Relaxed structures: amorphous Hf50Zr38Ta12 oxide

A learned potential made each cell by melting and quenching, and DFT then relaxed it at 0 K.

A cell of the glass, with its volume free (Hf16O66Ta4Zr12), relaxed in r2SCAN+rVV10:
98
Lattice="10.646 0 0 0 10.646 0 0 0 10.646" pbc="T T T"
O 3.758 1.472 0.034
Hf 6.023 4.556 0.255
Hf 1.766 1.197 0.41
O 10.214 7.496 0.412
O 2.571 7.359 0.603
O 5.769 0.136 0.669
Zr 9.09 3.489 0.811
O 8.569 1.427 0.943
Zr 1.005 5.982 0.889
O 5.963 2.831 1.017
O 0.37 2.559 1.07
O 7.946 8.099 1.069
O 4.624 5.566 1.243
O 1.748 10.061 1.29
O 7.793 5.261 1.357
O 4.823 8.457 1.47
Hf 4.68 1.607 1.906
O 2.195 4.74 1.942
Zr 6.606 9.408 1.909
Ta 9.916 8.397 2.15
O 2.555 2 2.175
O 10.226 4.677 2.329
Hf 2.825 8.705 2.268
O 8.789 10.028 2.352
O 0.998 7.532 2.479
O 6.608 0.835 2.877
O 8.125 3.136 2.857
Hf 1.053 3.19 2.897
Ta 8.412 1.234 3.004
O 4.156 10.477 2.956
Zr 3.786 5.124 3.156
O 9.031 7.158 3.209
O 4.66 3.162 3.413
Hf 8.356 5.225 3.406
O 3.944 7.084 3.479
O 6.366 5.203 3.763
O 6.707 8.64 3.801
O 10.242 2.079 3.951
O 10.371 9.19 3.992
O 2.295 9.327 4.12
O 2.124 4.211 4.37
Ta 3.738 10.615 4.838
O 8.362 0.511 4.895
Zr 5.545 7.215 4.88
Zr 8.564 8.707 4.911
Zr 5.797 3.557 5.038
O 2.65 1.508 5.06
O 9.171 4.428 5.076
O 5.358 0.933 5.301
O 4.504 5.347 5.307
O 7.639 6.823 5.333
O 4.57 8.921 5.484
Hf 1.013 8.8 5.59
Hf 9.458 2.408 5.892
O 10.01 7.541 5.928
O 7.321 2.559 6.001
Hf 2.51 3.252 6.025
O 2.419 7.352 6.396
O 2.614 10.035 6.516
Hf 6.903 0.524 6.597
O 4.497 3.222 6.574
O 7.664 9.242 6.646
O 0.108 10.292 6.569
O 0.636 2.805 6.728
Zr 8.911 5.867 6.652
O 6.652 4.855 6.836
O 5.447 7.231 7.056
O 2.601 4.803 7.365
Hf 4.615 5.282 7.443
O 9.093 3.899 7.515
O 0.154 5.629 7.541
Hf 3.855 8.713 7.497
O 8.706 1.23 7.589
O 5.469 10.048 7.565
Zr 7.164 3.376 8.118
Ta 1.687 6.593 8.079
Zr 1.259 0.014 8.152
O 8.397 6.93 8.424
Zr 6.844 8.337 8.363
O 1.271 8.409 8.382
O 6.298 1.563 8.504
Zr 0.34 3.754 8.699
O 3.63 6.808 8.674
O 3.126 10.287 8.914
O 1.533 2.006 9.031
O 5.287 4.238 9.034
O 5.05 8.78 9.437
O 7.611 9.821 9.42
Hf 5.001 0.287 9.499
Hf 8.891 0.706 9.642
O 9.593 2.609 9.6
O 1.644 5.347 9.646
O 0.05 0.008 9.837
O 7.755 4.257 9.843
O 6.383 6.654 10.011
O 10.032 5.058 10.381
Hf 8.465 6.502 10.45
Hf 4.45 7.218 10.617

A cell of the glass, with its volume free (Hf16O66Ta4Zr12), relaxed in r2SCAN+rVV10:
98
Lattice="10.5929 0 0 0 10.5929 0 0 0 10.5929" pbc="T T T"
O 3.213 5.472 0.027
O 1.1 8.884 0.153
O 7.14 0.091 0.285
O 7.888 3.637 0.526
O 4.621 2.942 0.662
O 8.559 8.578 0.838
O 10.385 1.717 1.059
Ta 8.919 0.232 1.243
O 1.127 4.386 1.337
O 2.354 0.028 1.372
O 9.054 6.067 1.404
Hf 10.415 7.981 1.397
Zr 2.928 8.632 1.364
O 4.67 7.207 1.54
Hf 4.108 1.053 1.638
Hf 6.456 8.676 1.598
Hf 3.172 4.224 1.714
Zr 9.805 3.644 1.786
Hf 6.44 3.353 1.862
O 1.544 7.071 1.86
O 4.822 9.749 1.91
O 8.204 1.758 2.3
O 2.687 2.411 2.338
O 5.169 4.782 2.341
O 10.372 9.992 2.28
O 7.678 9.888 2.684
O 5.678 1.771 2.85
Zr 1.303 0.954 2.974
O 6.801 7.157 2.986
O 7.803 4.243 3.207
O 0.058 2.561 3.387
O 10.407 5.052 3.413
O 2.972 5.319 3.41
Hf 8.576 6.237 3.402
O 3.221 7.958 3.436
O 3.274 0.369 3.634
Hf 4.796 6.444 3.621
O 10.098 7.66 3.57
Hf 1.474 6.623 3.864
Hf 7.125 0.737 3.973
O 0.993 0.09 4.823
Hf 3.755 9.442 4.771
O 8.928 0.252 4.917
Hf 0.353 3.75 5.024
O 5.645 5.125 4.997
O 5.712 10.271 4.958
O 5.165 7.897 5.141
O 1.57 8.131 5.272
Zr 10.215 9.156 5.277
Zr 7.331 3.954 5.359
O 8.528 5.684 5.358
O 1.848 2.569 5.481
O 7.136 1.998 5.566
O 0.905 5.613 5.593
O 8.306 8.386 5.732
O 9.272 3.215 5.912
O 3.368 6.266 5.951
Zr 6.458 8.968 6.455
Hf 1.702 0.966 6.633
O 3.103 9.952 6.571
Hf 8.967 1.269 6.718
Zr 5.091 5.618 6.98
Ta 1.856 6.814 6.952
O 10.502 7.581 7.018
Hf 8.64 6.779 7.052
O 10.373 10.213 7.054
O 6.787 4.33 7.245
O 6.614 7.056 7.254
O 7.551 10.536 7.355
O 0.201 2.043 7.565
O 3.448 1.499 7.757
O 4.184 4.156 8.114
O 1.546 5.405 8.14
O 5.377 9.698 8.11
O 1.988 8.294 8.212
O 4.213 6.834 8.376
O 8.681 5.498 8.635
O 8.402 1.913 8.667
O 8.678 8.177 8.691
Hf 3.418 9.862 8.663
O 1.556 0.194 8.829
Zr 0.102 8.974 8.884
Hf 6.566 0.53 9.043
O 5.983 2.452 9.061
Ta 3.957 2.64 9.146
Zr 7.691 3.746 9.093
Zr 0.337 1.771 9.595
O 2.16 2.869 9.866
O 6.285 5.442 9.926
O 9.74 0.001 10.006
O 4.361 0.663 10.04
O 10.165 3.75 9.979
Zr 1.005 5.182 10.033
Zr 8.167 6.848 10.131
O 10.445 6.9 10.086
Ta 4.767 6.632 10.153
O 3.772 8.473 10.165
O 6.367 7.888 10.33

A cell of the glass, with its volume free (Hf16O68Ta4Zr13), relaxed in r2SCAN+rVV10:
101
Lattice="10.8763 0 0 0 10.8763 0 0 0 10.8763" pbc="T T T"
O 9.067 6.465 0.051
O 0.769 3.869 0.407
Zr 4.827 6.285 0.503
O 6.347 1.887 0.629
O 8.681 3.401 0.602
O 5.364 10.14 0.726
O 10.072 8.874 0.783
Zr 3.643 9.347 0.788
Hf 9.275 1.118 0.974
Hf 1.534 2.146 1.041
O 1.697 8.375 0.956
O 5.467 4.269 1.115
O 7.923 10.446 1.075
O 0.512 6.221 1.325
Hf 8.172 8.393 1.339
O 3.17 5.235 1.403
O 6.459 7.084 1.524
O 2.25 0.038 1.556
O 3.722 2.262 1.591
Hf 9.651 5.108 1.638
Ta 7.028 3.162 1.922
O 3.88 7.561 1.871
O 10.606 2.16 2.098
Hf 0.6 9.669 2.169
Zr 2.082 6.687 2.524
O 9.841 10.695 2.545
O 7.728 4.823 2.551
O 9.026 6.917 2.584
O 8.09 1.741 2.689
Zr 3.894 3.943 2.893
O 1.915 2.643 3.071
O 4.101 9.948 3.149
O 10.498 4.624 3.31
O 5.868 3.024 3.43
O 0.486 8.046 3.423
O 7.904 8.872 3.409
Hf 3.038 0.793 3.458
Zr 6.611 6.675 3.55
O 2.48 5.152 3.929
O 5.039 5.495 3.917
O 1.28 10.717 3.853
Hf 8.387 0.034 3.996
Hf 0.045 2.827 3.97
Hf 9.562 7.688 4.409
O 3.881 2.445 4.58
O 2.991 7.728 4.573
O 5.686 8.163 4.725
O 9.765 1.278 4.914
O 8 6.296 4.943
Ta 4.132 9.146 4.922
O 6.824 0.815 4.999
O 9.577 9.591 5.18
O 3.372 0.093 5.337
Zr 5.91 2.472 5.417
O 1.167 1.911 5.565
Zr 3.493 5.887 5.6
O 10.172 3.898 5.726
Zr 0.376 10.66 5.694
O 10.075 6.711 6.193
O 6.722 4.173 6.298
Hf 8.652 5.011 6.361
Hf 2.942 2.293 6.462
O 1.152 9.042 6.49
O 4.077 4.055 6.561
O 1.966 6.143 6.713
O 4.866 1.551 6.998
O 4.254 9.211 7.014
O 4.797 6.508 7.131
Hf 10.594 2.528 7.181
O 8.593 2.715 7.401
Zr 0.66 7.406 7.482
O 1.647 3.335 7.612
O 10.818 0.545 7.656
O 2.506 0.724 7.723
O 7.246 7.699 7.673
Zr 5.433 4.732 8.047
Ta 4.293 0.044 8.156
O 8.334 5.209 8.372
Hf 5.37 7.975 8.392
O 5.941 9.936 8.637
O 9.835 7.59 8.761
O 10.472 3.432 9.009
Ta 8.108 7.04 9.203
O 0.949 8.882 9.219
Zr 1.207 10.804 9.205
Hf 8.39 3.174 9.317
O 6.357 3.449 9.288
O 1.13 6.133 9.297
O 5.066 1.157 9.516
Hf 1.577 4.171 9.476
O 3.879 4.5 9.496
O 6.101 6.225 9.519
O 3.193 10.263 9.679
O 8.409 1.221 9.923
O 2.538 2.318 10.119
O 4.25 7.855 10.156
O 7.437 8.553 10.248
Zr 6.699 10.86 10.366
Zr 4.607 2.79 10.617
Hf 0.199 7.458 10.603
O 0.249 0.718 10.862

A cell of the glass, with its volume free (Hf17O68Ta4Zr12), relaxed in r2SCAN+rVV10:
101
Lattice="10.6869 0 0 0 10.6869 0 0 0 10.6869" pbc="T T T"
Hf 9.905 8.353 0.014
O 10.341 10.372 0.032
Hf 0.203 4.193 0.132
O 4.221 5.599 0.074
O 10.471 6.352 0.256
O 1.723 2.706 0.54
Hf 2.241 6.622 0.473
O 5.771 8.217 0.731
Hf 9.144 1.034 0.946
O 7.833 2.723 0.854
Zr 3.743 9.437 0.87
Hf 5.941 1.576 0.964
O 6.843 5.235 0.974
O 4.012 2.368 1.274
O 8.527 7.794 1.45
O 7.435 0.175 1.642
O 9.643 4.4 1.729
O 3.449 7.532 1.812
Zr 5.114 6.111 1.858
O 2.249 10.434 1.862
O 1.368 5.521 2.012
O 0.299 8.199 2.234
Hf 7.174 8.973 2.346
Zr 2.342 1.707 2.381
Zr 10.035 6.402 2.379
O 10.558 1.103 2.496
O 5.173 10.192 2.467
Zr 7.809 3.945 2.627
O 6.204 2.55 2.796
O 3.767 4.82 2.855
O 5.887 7.478 3.052
Hf 0.398 9.869 3.313
O 9.022 9.668 3.376
O 1.273 3.181 3.5
O 6.196 5.021 3.487
O 8.389 5.938 3.572
O 3.947 1.723 3.812
Hf 2.043 5.02 3.95
O 8.714 2.8 3.97
Hf 4.867 3.533 4.038
O 1.744 0.595 4.132
Hf 5.046 0.146 4.315
O 0.193 6.035 4.305
Zr 10.52 2.122 4.502
O 7.224 8.53 4.509
Ta 6.87 6.628 4.573
O 2.487 6.695 5.008
O 6.844 0.589 5.109
O 1.207 8.906 5.133
O 4.249 9.285 5.125
O 10.253 0.205 5.182
O 3.311 3.927 5.283
O 5.124 6.283 5.437
Hf 8.492 9.886 5.427
O 5.975 3.508 5.732
Ta 0.605 7.115 5.854
O 9.639 8.157 5.969
Hf 1.768 0.11 6.094
O 1.106 2.053 6.155
Hf 3.711 7.72 6.222
O 7.496 6.183 6.349
O 9.28 3.088 6.424
O 1.188 4.639 6.396
O 3.497 1.219 6.616
Zr 7.308 2.211 6.594
Hf 2.654 3.128 7.028
O 7.53 8.928 7.027
O 8.465 0.533 7.189
Zr 5.709 5.141 7.233
O 10.071 6.059 7.159
O 1.865 7.351 7.33
O 3.117 9.523 7.389
Ta 10.354 4.163 7.489
O 6.031 1.056 7.844
O 4.718 6.896 7.772
Zr 8.578 7.393 7.77
O 7.076 3.654 8.009
O 0.845 10.673 7.979
O 4.096 4.2 8.099
Hf 4.16 0.316 8.481
O 0.894 3.082 8.489
Ta 7.318 10.325 8.505
O 5.549 9.417 8.593
O 10.313 8.22 8.69
Hf 1.66 8.854 8.749
O 6.894 6.045 8.93
O 3.057 2.053 8.989
O 9.444 4.474 9.251
Zr 5.587 7.612 9.527
O 7.917 8.559 9.488
Zr 1.064 1.247 9.628
O 7.844 0.678 9.932
O 3.545 8.058 9.871
O 2.559 10.436 9.86
Zr 7.381 4.188 9.998
O 1.933 4.954 10.012
O 5.649 3.091 10.217
Hf 3.604 3.606 10.271
O 10.143 2.271 10.415
O 4.915 0.226 10.53
O 1.301 8.31 10.635

A cell of the glass, with its volume free (Hf16O68Ta4Zr13), relaxed in r2SCAN+rVV10:
101
Lattice="10.8052 0 0 0 10.8052 0 0 0 10.8052" pbc="T T T"
Ta 7.269 5.503 0.092
O 8.987 1.805 0.172
O 2.804 8.169 0.198
O 5.307 9.452 0.152
O 0.604 10.02 0.318
Zr 3.839 6.445 0.59
O 10.381 6.364 0.736
O 3.292 10.784 0.726
O 0.147 3.26 1.029
O 7.431 10.364 1.047
O 5.812 1.532 1.064
O 7.416 3.743 1.052
O 5.543 5.307 1.303
O 3.778 3.093 1.386
Zr 9.661 10.46 1.359
O 2.418 5.311 1.476
O 7.896 6.401 1.781
Zr 2.027 9.4 1.763
Hf 1.924 3.325 1.877
Hf 5.301 10.505 1.874
Hf 8.985 3.066 2.212
Zr 5.58 3.344 2.204
O 1.099 7.63 2.441
O 9.141 8.887 2.549
O 9.776 1.257 2.597
Zr 9.826 6.89 2.602
O 4.069 7.097 2.654
O 0.528 10.183 2.793
Zr 6.314 6.668 3.009
O 6.072 8.758 2.952
O 3.635 9.886 3.029
O 9.608 4.775 3.155
O 7.42 2.575 3.318
O 1.87 1.851 3.449
Zr 2.243 6.188 3.395
O 1.344 4.265 3.563
O 6.377 0.196 3.807
O 6.158 4.806 3.783
O 4.695 2.467 3.913
Zr 7.805 9.546 4.114
Hf 0.276 0.696 4.224
O 8.064 7.287 4.232
Hf 4.305 8.627 4.436
O 3.51 4.841 4.499
O 0.289 6.427 4.489
O 10.169 2.652 4.755
Zr 2.765 2.994 4.907
O 5.518 7.111 4.948
O 2.692 7.56 4.858
O 9.173 0.139 4.97
Hf 6.391 1.941 4.978
Ta 10.536 4.494 4.976
O 1.368 9.838 5.398
Hf 5.198 5.202 5.54
O 9.068 5.068 5.931
Zr 0.873 7.881 5.921
O 7.008 9.092 5.894
O 4.087 9.7 6.108
O 0.787 1.264 6.223
O 1.34 4.195 6.173
O 9.757 8.253 6.174
O 3.393 1.683 6.263
O 7.866 2.683 6.278
O 5.382 3.354 6.295
Zr 8.118 7.239 6.421
O 6.011 0.809 6.616
Zr 9.519 1.49 6.627
Hf 2.446 0.026 6.788
O 6.68 5.707 6.895
O 4.013 5.839 7.065
O 1.372 6.763 7.401
Hf 5.798 9.796 7.408
Hf 7.956 4.235 7.822
O 9.615 10.668 7.8
Zr 4.808 2.214 7.888
O 9.608 3.001 8.027
Hf 2.308 5.075 8.017
O 9.037 6.09 8.032
O 6.941 8.052 8.172
O 4.104 0.316 8.418
O 3.272 3.337 8.388
Hf 5.321 6.59 8.456
O 4.508 8.489 8.506
O 1.79 9.846 8.462
O 6.637 2.501 8.919
O 6.781 10.531 9.099
O 6.45 4.996 9.212
O 10.733 8.087 9.199
Ta 10.742 10.11 9.207
O 0.648 4.814 9.328
O 0.414 1.226 9.459
O 3.59 5.881 9.506
Ta 10.143 6.382 9.639
Hf 3.532 9.717 9.845
Hf 10.43 2.981 9.884
O 8.867 4.557 9.989
Hf 7.175 8.836 10.218
O 9.089 9.792 10.218
O 8.333 7.086 10.254
Hf 7.158 1.263 10.417
O 5.875 7.071 10.522

A cell of the glass, with its volume free (Hf17O68Ta4Zr12), relaxed in r2SCAN+rVV10:
101
Lattice="10.755 0 0 0 10.755 0 0 0 10.755" pbc="T T T"
Hf 2.017 3.314 0.153
Zr 1.928 6.512 0.365
O 6.198 1.343 0.51
O 8.187 7.2 0.541
O 10.707 7.052 0.581
O 5.483 8.156 0.613
Zr 9.661 8.818 0.594
O 7.68 9.702 0.645
O 3.863 0.132 0.758
O 0.969 9.735 0.907
O 2.959 4.864 1.095
Ta 9.33 5.707 1.433
Hf 3.819 8.966 1.533
Zr 0.268 0.878 1.596
O 8.501 4.054 1.717
Hf 4.781 1.891 1.754
O 9.049 1.316 1.877
O 1.331 2.616 2.027
Hf 7.008 8.293 2.027
O 2.887 7.169 2.062
O 4.876 3.712 2.555
O 0.054 5.483 2.566
O 9.075 8.967 2.6
Hf 3.902 5.534 2.818
O 5.701 6.659 2.765
O 5.538 9.597 2.787
O 8.35 6.585 2.943
Hf 8.19 2.644 3.113
O 6.392 1.845 3.234
O 3.032 9.494 3.389
O 3.808 1.42 3.496
O 0.838 0.594 3.567
O 2.402 4.432 3.663
O 0.603 7.874 3.854
Zr 1.618 2.576 4.162
O 7.848 4.382 4.333
Hf 6.75 6.098 4.343
Hf 1.101 5.858 4.394
Hf 9.362 7.993 4.389
Zr 4.587 10.401 4.422
O 3.149 6.683 4.546
O 7.297 8.174 4.545
Hf 1.413 9.607 4.534
Zr 5.111 2.9 4.649
O 4.989 4.987 4.684
O 9.201 2.141 4.77
O 0.303 3.954 4.884
O 9.882 6.15 5.213
O 10.151 9.705 5.387
O 3.209 2.792 5.538
O 5.408 1.053 5.685
Zr 9.27 4.218 5.846
O 2.816 10.679 5.807
O 4.953 9.258 6.044
O 0.829 1.683 6.131
O 6.546 3.15 6.091
O 5.916 6.768 6.08
Ta 3.985 6.05 6.183
O 1.579 8.47 6.248
Hf 9.673 0.784 6.265
O 2.01 5.518 6.429
O 7.646 10.707 6.478
Hf 6.802 8.607 6.62
O 8.754 7.996 6.76
Ta 6.616 1.587 7.159
Zr 2.547 1.891 7.19
O 8.583 2.214 7.314
O 4.414 4.572 7.264
Hf 10.655 8.539 7.445
Zr 3.159 9.314 7.38
O 8.256 5.196 7.458
O 3.888 7.384 7.551
O 10.397 3.864 7.788
O 10.559 10.633 7.903
O 4.746 1.86 8.042
O 10.635 6.601 8.137
Hf 1.231 5.124 8.271
O 6.699 7.763 8.482
O 2.709 0.356 8.575
O 2.367 3.287 8.652
O 1.547 8.802 8.708
O 6.749 3.244 8.773
Ta 8.696 3.679 8.846
Zr 8.497 6.832 8.849
O 6.83 0.545 8.937
O 4.691 9.503 8.856
Hf 4.839 3.935 9.069
O 2.861 5.892 9.35
O 9.52 8.548 9.27
Zr 4.786 7.369 9.553
Hf 0.974 10.482 9.625
Zr 4.819 0.538 9.685
O 5.556 5.553 9.874
O 9.085 2.405 10.107
O 8.874 5.158 10.062
O 0.776 4.735 10.341
O 9.895 -0.001 10.572
Hf 7.998 0.764 10.642
O 1.235 1.483 10.568
O 4.044 2.687 10.643
O 3.117 8.134 10.556
